Relaxed structures: amorphous Ni50B26Mo24

A learned potential made each cell by melting and quenching, and DFT then relaxed it at 0 K.

A cell of the glass, with its volume free (26 B, 24 Mo and 50 Ni atoms), relaxed in r2SCAN:
100
Lattice="10.181 0 0 0 10.181 0 0 0 10.181" pbc="T T T"
Mo 3.906 5.087 0.145
Ni 5.066 2.565 0.339
Mo 6.541 4.829 0.298
Ni 5.754 0.06 0.524
Mo 7.686 2.132 0.503
B 8.725 4.292 0.6
Ni 8.537 6.494 0.652
Mo 5.585 7.459 0.731
Ni 1.813 6.719 0.84
B 1.576 4.637 0.91
Ni 0.773 0.782 1.074
Ni 0.115 3.282 1.175
Ni 2.681 2.862 1.281
B 8.832 0.457 1.556
Mo 10.133 8.494 1.65
B 3.707 6.81 1.811
Mo 3.216 9.068 1.848
B 4.374 3.556 1.934
B 6.137 3.176 2.02
Ni 0.198 5.509 2.14
B 7.107 6.432 2.095
Mo 7.614 8.676 2.066
B 2.357 1.136 2.285
Ni 4.389 1.414 2.337
B 5.446 9.466 2.275
Ni 2.74 5.136 2.465
Mo 8.024 4.375 2.743
B 8.832 6.785 2.692
Mo 5.323 5.292 2.771
Mo 6.898 1.075 2.923
Ni 9.357 1.913 2.866
B 8.986 10.149 3.237
Ni 1.346 2.7 3.257
Ni 5.245 7.712 3.274
Ni 1.01 10.131 3.289
Mo 1.585 7.402 3.361
Ni 3.636 3.353 3.819
B 2.709 9.439 4.006
Ni 7.318 6.718 4.101
Ni 4.798 9.962 4.062
B 8.027 2.574 4.198
Ni 6.085 3.258 4.197
Ni 9.645 5.986 4.341
Ni 1.456 4.882 4.366
Ni 2.872 1.175 4.483
Mo 9.491 8.472 4.513
Ni 7.119 9.242 4.473
B 4.727 1.814 4.585
Ni 9.65 3.565 4.779
Ni 3.482 7.895 4.847
Ni 8.538 0.876 5.114
Mo 3.811 5.479 5.051
Ni 0.591 1.348 5.197
B 8.229 5.152 5.305
Ni 1.573 9.226 5.67
Ni 1.995 3.139 5.885
Ni 1.219 6.871 5.912
Mo 5.69 8.01 5.893
Mo 6.181 1.03 6.033
B 5.195 3.327 5.989
Mo 6.17 5.437 6.144
Ni 3.956 9.887 6.231
Mo 7.674 3.234 6.343
Ni 8.37 6.945 6.294
B 2.154 0.945 6.363
B 1.605 5.041 6.355
B 10.05 8.242 6.598
Ni 3.972 2.033 6.84
Ni 9.774 5.068 6.884
Mo 7.905 9.311 7.019
Ni 9.946 2.625 7.07
Ni 3.393 7.37 7.122
Mo 0.041 0.15 7.426
Mo 3.588 4.631 7.517
B 6.877 7.304 7.629
B 1.411 8.096 7.616
B 1.144 3.961 7.67
Ni 2.55 9.735 7.966
Ni 7.928 1.436 8.1
Ni 1.99 1.928 8.064
Mo 5.835 3.604 8.227
Ni 1.61 6.126 8.295
Mo 5.228 8.951 8.31
Ni 9.58 7.552 8.378
Ni 7.795 5.811 8.466
Ni 5.354 6.287 8.495
Ni 5.47 1.197 8.6
Ni 8.47 3.644 8.801
B 3.756 2.69 8.929
B 7.054 10.161 9.179
B 1.224 0.565 9.325
Ni 10.06 1.98 9.36
Ni 1.938 3.739 9.413
Ni 7.418 8.151 9.396
Mo 3.432 7.745 9.557
Ni 0.001 5.121 9.682
Ni 1.114 8.81 9.654
Ni 8.952 10.008 9.819
Mo 3.265 0.674 10.13
B 0.156 7.029 10.07

A cell of the glass, with its volume free (26 B, 24 Mo and 50 Ni atoms), relaxed in r2SCAN:
100
Lattice="10.1752 0 0 0 10.1752 0 0 0 10.1752" pbc="T T T"
Ni 5.714 4.083 0.012
Ni 8.607 5.15 0.122
Mo 5.811 9.318 0.085
Ni 0.049 3.395 0.246
B 7.598 0.74 0.336
B 3.573 8.663 0.322
Ni 7.862 2.72 0.368
B 9.634 8.587 0.947
Mo 2.342 4.633 0.99
B 3.002 6.99 1.13
Ni 0.929 7.213 1.176
Ni 9.412 0.974 1.433
Mo 2.023 1.651 1.5
Ni 6.706 5.812 1.483
Ni 4.367 2.814 1.648
Ni 4.242 0.225 1.72
Ni 7.898 9.254 1.687
B 8.726 3.833 1.8
B 6.591 7.736 1.784
Ni 0.063 5.202 1.869
Ni 8.653 7.042 1.932
Ni 2.245 9.091 1.911
Ni 4.573 7.95 1.992
Mo 4.398 5.354 2.191
Ni 6.683 3.581 2.315
Mo 6.541 1.113 2.421
Ni 0.342 2.989 2.54
Ni 10.151 8.573 2.956
B 2.484 0.442 3.266
Mo 2.186 6.87 3.339
B 8.746 10.109 3.314
Ni 2.614 3.506 3.396
Ni 8.449 5.046 3.432
B 9.94 6.528 3.442
Ni 6.175 9.056 3.352
Ni 0.461 0.758 3.565
Ni 4.018 1.58 3.639
Mo 8.536 2.242 3.743
B 4.614 3.611 3.655
Ni 0.721 4.777 4.046
B 1.694 9.225 3.989
Ni 3.812 9.366 4.02
Ni 6.103 5.141 4.085
Ni 4.812 7.211 4.276
B 5.368 0.431 4.549
Ni 6.068 2.519 4.451
B 0.585 2.637 4.509
Mo 8.154 7.869 4.524
B 7.513 3.938 4.923
Mo 3.458 5.371 4.902
Mo 7.547 0.247 5.202
Ni 1.988 1.305 5.249
Ni 0.376 6.565 5.484
Mo 0.034 9.174 5.545
Ni 4.046 2.883 5.617
B 6.2 6.521 5.598
Ni 9.365 3.752 5.771
Ni 8.076 5.722 5.755
Mo 2.668 8.051 5.76
Mo 5.671 8.727 6.036
B 5.72 1.258 6.147
Mo 1.635 3.892 6.11
Ni 3.928 0.41 6.297
Ni 7.395 2.459 6.336
Ni 5.979 4.483 6.349
Mo 9.808 1.395 6.473
B 9.049 7.365 6.636
B 3.859 4.412 6.895
Ni 4.737 6.45 7.096
Ni 2.365 6.003 7.163
Ni 8.065 8.956 7.357
Ni 1.774 10.113 7.388
Ni 0.793 7.878 7.569
Mo 2.642 2.261 7.695
B 0.004 3.279 7.677
Ni 7.112 6.662 7.673
Mo 9.806 5.518 7.767
Mo 5.293 2.645 7.92
B 9.973 9.702 7.87
Ni 5.638 0.145 8.011
Mo 3.641 8.547 8.142
Mo 7.846 3.912 8.237
B 5.773 5.024 8.324
B 6.074 8.276 8.285
Ni 7.702 1.302 8.504
Ni 1.468 4.281 8.722
Ni 3.782 4.695 8.825
Mo 0.301 1.411 9.102
Ni 2.187 6.656 9.418
B 6.885 5.623 9.526
Ni 9.674 7.274 9.469
Mo 3.337 0.683 9.572
Ni 8.819 9.61 9.619
Mo 1.224 9.208 9.748
B 2.09 2.717 9.814
B 3.898 2.97 9.851
Mo 4.876 6.745 9.865
Ni 7.405 7.497 9.983
B 0.449 5.575 10.051
Ni 5.69 1.613 10.155

A cell of the glass, with its volume free (26 B, 24 Mo and 50 Ni atoms), relaxed in r2SCAN:
100
Lattice="10.1865 0 0 0 10.1865 0 0 0 10.1865" pbc="T T T"
Mo 1.623 1.723 0.036
Ni 7.807 3.934 0.075
Ni 8.657 0.1 0.212
Ni 4.167 1.019 0.181
Mo 3.283 6.822 0.233
Ni 5.593 3.063 0.325
Ni 5.931 6.359 0.27
Ni 9.51 2.372 0.634
B 6.673 9.934 0.708
Mo 2.553 9.193 0.794
B 6.356 4.644 1.411
Mo 8.24 6.239 1.44
Ni 9.766 8.412 1.403
Ni 7.337 1.591 1.51
Ni 3.489 3.08 1.558
B 1.427 7.387 1.574
Ni 4.414 5.206 1.73
Ni 1.872 5.404 1.685
Ni 0.329 0.535 1.815
Ni 9.745 4.417 1.769
B 7.783 3.748 2.047
Ni 4.697 7.989 2.019
B 8.698 0.045 2.35
Mo 5.121 0.46 2.357
Ni 2.654 0.961 2.369
Ni 1.226 2.895 2.402
Mo 7.171 8.546 2.389
Ni 1.464 8.907 3.01
Mo 5.986 3.042 3.106
B 3.441 9.238 3.102
Mo 6.176 6.173 3.193
Mo 0.247 6.438 3.293
Mo 9.048 2.297 3.354
B 3.953 2.293 3.458
B 1.987 4.696 3.463
Mo 3.036 6.915 3.494
B 8.306 6.959 3.627
Ni 7.281 0.554 3.782
B 0.361 4.133 3.827
Ni 3.906 4.455 4.031
Ni 9.228 8.879 4.022
Mo 0.901 0.799 4.223
Mo 8.398 4.72 4.151
Ni 3.631 0.599 4.51
Mo 5.136 8.621 4.517
B 7.333 7.993 4.623
Mo 2.152 2.806 4.841
B 5.686 0.831 4.908
B 4.67 6.21 4.866
Ni 6.071 4.532 5.153
Ni 1.12 7.869 5.19
Ni 7.178 2.393 5.537
Mo 1.447 5.341 5.544
Ni 8.931 0.765 5.59
Ni 4.646 2.54 5.601
Ni 9.027 6.829 5.609
B 0.249 9.58 5.725
Mo 9.868 3.304 5.947
Ni 7.003 9.576 5.922
Ni 3.352 7.149 6.108
B 8.836 8.907 6.142
Ni 2.371 9.569 6.218
Mo 6.31 6.8 6.276
B 3.008 1.344 6.386
Ni 4.726 0.233 6.651
Ni 7.954 4.704 6.764
Mo 4.209 4.815 6.793
B 4.665 8.435 6.799
B 6.112 3.5 6.9
B 1.413 7.084 7.068
Mo 0.75 1.169 7.165
B 8.761 1.833 7.301
Ni 0.236 8.545 7.414
Mo 2.265 3.294 7.557
Ni 10.178 5.513 7.628
Ni 8.235 7.744 7.694
Ni 6.125 8.927 8
Ni 8.474 10.151 7.961
Ni 4.805 2.448 8.117
Ni 2.389 5.842 8.135
Ni 7.297 2.681 8.212
Ni 2.95 0.793 8.336
Ni 4.656 6.877 8.279
Ni 6.169 4.889 8.419
Mo 2.759 8.481 8.434
Ni 9.7 3.289 8.531
B 4.742 0.054 8.677
B 6.574 7.018 8.655
B 9.512 1.351 9.03
Ni 8.214 5.93 9.073
Ni 6.425 0.823 9.342
B 9.282 8.64 9.27
Ni 4.059 4.636 9.386
Ni 0.665 9.822 9.372
B 3.556 2.801 9.699
Mo 0.541 7.002 9.685
Mo 1.531 4.186 9.929
B 9.626 4.89 9.9
Ni 7.538 8.193 10.029
Ni 5.076 8.887 10.115

A cell of the glass, with its volume free (26 B, 24 Mo and 50 Ni atoms), relaxed in r2SCAN:
100
Lattice="10.1745 0 0 0 10.1745 0 0 0 10.1745" pbc="T T T"
B 6.128 4.777 0.104
Ni 5.272 6.581 0.119
Mo 1.637 3.914 0.151
Mo 8.474 4.06 0.331
B 3.682 2.584 0.67
Mo 1.32 9.698 0.667
Ni 3.444 8.017 0.755
Ni 3.718 0.502 0.897
Ni 8.976 6.488 1.152
Ni 7.017 7.992 1.277
Mo 6.044 2.992 1.443
Ni 1.615 6.381 1.391
Ni 8.841 9.719 1.365
Ni 1.961 1.841 1.55
B 0.136 8.028 1.456
Mo 6.247 0.373 1.61
B 0.087 4.989 1.584
Mo 3.898 4.794 1.747
Ni 8.299 1.817 1.779
B 0.004 0.997 1.943
Ni 6.662 5.509 1.864
Ni 0.077 3.01 2.07
B 2.585 0.135 2.64
B 8.837 8.02 2.582
Ni 4.394 9.354 2.669
Mo 4.8 6.906 2.808
Ni 1.629 4.52 2.938
Ni 2.291 8.174 2.858
Mo 4.074 2.2 3.011
Ni 0.039 6.543 3.194
Mo 8.394 4.183 3.312
B 2.529 6.282 3.284
Mo 0.377 9.493 3.385
Ni 6.851 1.884 3.602
Mo 7.671 9.556 3.697
B 5.512 0.394 3.895
Ni 1.733 1.714 3.921
B 0.502 3.311 4.037
Mo 5.887 4.218 4.035
Mo 7.432 6.734 3.957
Mo 9.327 1.533 4.198
Ni 3.643 5.06 4.364
Ni 5.47 8.588 4.592
Mo 3.37 10.122 4.922
B 9.262 5.737 4.981
Ni 3.319 7.413 4.96
Ni 9.381 7.853 4.975
B 0.963 0.335 5.192
B 3.339 2.296 5.246
B 7.661 2.853 5.19
Ni 5.283 1.928 5.302
Ni 1.976 3.799 5.288
Ni 1.176 6.105 5.294
Ni 1.429 8.631 5.642
Ni 9.797 3.808 5.699
Mo 5.548 6.361 5.664
Ni 7.472 0.946 5.874
Ni 7.605 4.666 5.861
B 5.6 10.141 5.912
Ni 9.499 9.871 6.104
Ni 7.18 8.793 6.232
B 3.121 5.81 6.257
Ni 8.105 6.734 6.642
Mo 1.612 1.768 6.666
Mo 4.21 3.823 6.762
B 9.647 5.5 6.854
B 2.514 9.556 7.035
Ni 4.674 8.646 7.074
Ni 9.336 1.857 7.212
Ni 0.222 7.355 7.229
Mo 3.98 1.156 7.327
Mo 6.681 2.725 7.368
Ni 2.579 7.466 7.454
B 8.831 8.437 7.53
Mo 1.547 4.974 7.708
Ni 6.215 0.193 7.915
Ni 4.52 6.152 7.874
Mo 6.685 5.125 8.139
Ni 9.334 3.917 8.176
Ni 0.77 9.678 8.185
Ni 8.5 0.017 8.295
B 2.729 3.181 8.28
B 0.895 2.881 8.474
Mo 6.802 7.833 8.597
Ni 9.011 6.171 8.836
Ni 3.054 9.412 8.947
B 4.131 7.729 8.994
Ni 2.326 1.527 9.313
B 6.374 3.281 9.448
Ni 4.342 3.962 9.441
Ni 5.045 1.646 9.51
Ni 1.169 7.514 9.508
Ni 2.962 6.009 9.624
Ni 7.439 1.583 9.724
Ni 9.135 8.378 9.668
Mo 9.93 1.568 9.889
Ni 5.294 9.266 9.865
B 0.324 5.672 10.047
B 7.429 9.617 9.952
B 7.332 6.183 10.163

A cell of the glass, with its volume free (26 B, 24 Mo and 50 Ni atoms), relaxed in r2SCAN:
100
Lattice="10.2096 0 0 0 10.2096 0 0 0 10.2096" pbc="T T T"
Ni 7.139 1.063 0.187
B 8.44 4.366 0.227
B 1.867 8.489 0.282
B 5.292 8.158 0.424
Mo 4.881 5.863 0.522
B 5.257 2.048 0.583
Ni 10.034 2.985 0.577
Ni 8.263 6.635 0.645
Mo 1.336 0.5 0.744
Ni 7.083 8.902 0.741
Ni 9.175 9.869 0.662
Ni 0.099 5.347 0.994
Ni 0.021 7.767 0.963
Ni 5.053 0.08 1.076
Ni 2.236 6.781 1.151
Ni 2.451 4.295 1.327
Ni 3.361 1.951 1.413
B 1.45 2.601 1.674
Ni 7.109 4.825 1.814
Ni 4.929 3.712 1.94
B 8.962 4.103 1.913
Ni 3.914 8.341 1.906
B 7.014 0.331 2.074
Ni 6.845 2.359 2.119
B 3.238 0.047 2.212
Ni 6.553 7.17 2.293
Ni 9.531 1.425 2.404
B 5.368 5.647 2.624
Mo 1.255 8.998 2.669
Mo 8.563 8.88 2.85
Ni 3.481 5.607 2.981
Mo 8.991 6.209 3.187
Ni 5.899 9.264 3.176
Mo 4.862 1.257 3.287
Mo 0.544 3.822 3.291
Ni 1.194 6.295 3.331
B 2.82 7.482 3.311
Mo 1.785 1.377 3.511
Ni 8.262 3.486 3.651
Mo 3.474 3.299 3.846
Ni 7.653 0.97 3.864
B 9.872 0.164 4.001
Ni 4.844 7.224 4.109
Mo 6.716 5.434 4.331
Mo 3.336 9.396 4.454
B 2.203 4.966 4.593
Mo 7.293 7.912 4.829
Ni 9.685 2.008 4.933
Mo 6.034 2.853 4.916
Mo 0.106 8.102 4.994
Ni 2.726 6.819 5.204
Ni 5.93 0.224 5.345
Ni 4.37 5.077 5.382
Ni 1.062 0.16 5.509
B 8.63 6.245 5.502
B 5.157 8.612 5.508
Ni 1.637 3.271 5.598
Ni 3.518 1.459 5.654
Ni 8.681 9.976 5.682
Mo 0.486 5.658 5.893
Ni 8.141 4.229 6.013
B 6.09 4.528 6.426
B 5.4 1.454 6.7
Ni 7.506 1.814 6.703
Ni 7.031 6.253 6.771
B 9.464 1.23 6.888
Ni 4.661 7.211 6.861
Ni 4.548 3.34 7.011
Mo 1.844 8.164 7.031
Ni 6.599 8.803 6.993
Ni 4.257 9.696 7.047
Ni 9.857 3.163 7.103
B 0.035 9.842 7.187
Mo 9.056 7.797 7.257
Ni 2.1 0.37 7.63
B 3.877 1.504 7.647
B 0.943 4.49 7.606
Mo 2.979 5.406 7.587
Ni 2.251 2.72 7.835
Ni 5.608 5.133 8.29
Mo 8.169 10.123 8.421
Mo 8.943 5.264 8.455
Ni 5.74 1.763 8.596
Ni 0.254 1.454 8.691
Ni 8.308 2.67 8.917
Mo 0.829 6.646 8.941
Mo 6.684 7.345 8.955
Ni 0.332 9.145 9.036
Ni 5.538 9.555 9.083
Mo 3.605 7.666 9.187
B 2.347 9.464 9.209
Ni 1.339 4.203 9.431
Ni 3.542 0.911 9.485
Mo 3.948 3.56 9.531
B 8.794 8.163 9.663
B 2.784 5.568 9.834
B 7.027 5.371 9.887
B 1.964 2.433 10.065
Ni 6.441 3.52 10.079
B 9.126 1.407 10.186

A cell of the glass, with its volume free (26 B, 24 Mo and 50 Ni atoms), relaxed in r2SCAN:
100
Lattice="10.1963 0 0 0 10.1963 0 0 0 10.1963" pbc="T T T"
Ni 3.726 1.209 0.101
Mo 4.752 9.032 0.199
Mo 7.573 3.381 0.421
Ni 2.288 9.337 0.445
Ni 9.975 10.063 0.489
B 2.535 2.754 0.58
Mo 0.019 2.913 0.726
Mo 7.899 6.015 0.675
Ni 4.957 3.312 0.84
Ni 0.427 5.624 0.833
Ni 2.805 4.609 1.199
Ni 3.096 7.134 1.292
B 4.872 0.843 1.678
Ni 1.55 1.269 1.661
Ni 8.412 1.241 1.845
Mo 5.81 7.363 1.847
Ni 0.747 7.995 1.827
Mo 8.501 8.343 1.901
B 4.328 5.687 1.974
Ni 6.414 9.866 2.136
Ni 6.153 4.819 2.336
Ni 3.555 2.316 2.394
B 9.515 6.302 2.431
B 1.876 9.633 2.354
Mo 8.769 3.975 2.557
Ni 3.954 9.33 2.654
B 10.09 2.067 2.938
Mo 6.242 2.293 2.928
B 7.772 6.236 2.94
Ni 1.456 3.41 2.984
Ni 0.136 0.033 3.152
Mo 1.528 5.978 3.171
Ni 3.688 4.481 3.439
B 4.433 0.929 3.463
Ni 8.138 9.777 3.761
Ni 2.488 0.669 3.901
Mo 4.24 7.051 3.896
Ni 6.938 7.786 3.97
B 5.438 4.032 4.146
Ni 9.633 7.848 4.103
Mo 1.964 8.373 4.205
B 10.081 3.471 4.261
Ni 9.409 5.508 4.389
Mo 8.387 1.806 4.58
Ni 6.868 5.397 4.59
Mo 6.025 0.183 4.848
Ni 0.81 1.793 4.929
Ni 4.1 2.454 4.904
B 8.235 3.931 4.956
B 0.95 6.515 5.186
Mo 1.962 4.426 5.388
B 7.871 8.832 5.46
Ni 3.763 9.638 5.486
Ni 6.369 3.02 5.576
Ni 4.563 5.216 5.623
Ni 9.549 9.924 5.665
Ni 5.542 7.807 5.851
Ni 8.052 7.009 6.053
Ni 9.765 3.408 6.208
Mo 2.913 7.231 6.435
Ni 1.562 10.153 6.428
B 6.264 6.103 6.549
Ni 0.515 7.928 6.452
B 9.719 1.476 6.624
Ni 10.062 5.662 6.6
B 3.872 3.615 6.7
Ni 7.785 4.742 6.77
B 5.196 9.572 6.866
Mo 7.287 0.247 7.055
Mo 2.045 2.394 7.059
Mo 4.981 1.69 7.44
B 0.896 4.325 7.572
Ni 5.508 4.472 7.612
Ni 8.79 8.578 7.646
Ni 3.119 5.201 7.803
Mo 7.674 2.555 7.893
B 9.275 6.747 7.988
Mo 3.342 9.891 8.087
Ni 5.344 7.938 8.177
Ni 9.544 0.444 8.302
Ni 10.03 2.76 8.441
Ni 7.28 6.557 8.354
Ni 1.07 6.324 8.486
B 5.636 9.931 8.499
Ni 1.022 8.893 8.593
B 7.078 4.655 8.899
Ni 9.171 4.917 8.906
Ni 3.752 3.213 8.982
Ni 3.135 7.499 8.994
Mo 1.537 1.169 9.238
B 5.809 3.289 9.168
Ni 1.578 4.056 9.403
Ni 9.638 7.589 9.832
Mo 7.604 9.179 9.783
B 8.718 1.414 9.88
Mo 4.946 5.653 9.945
B 2.463 5.837 9.884
B 6.265 7.382 9.88
Mo 6.27 1.194 10.085
B 1.451 7.482 10.16
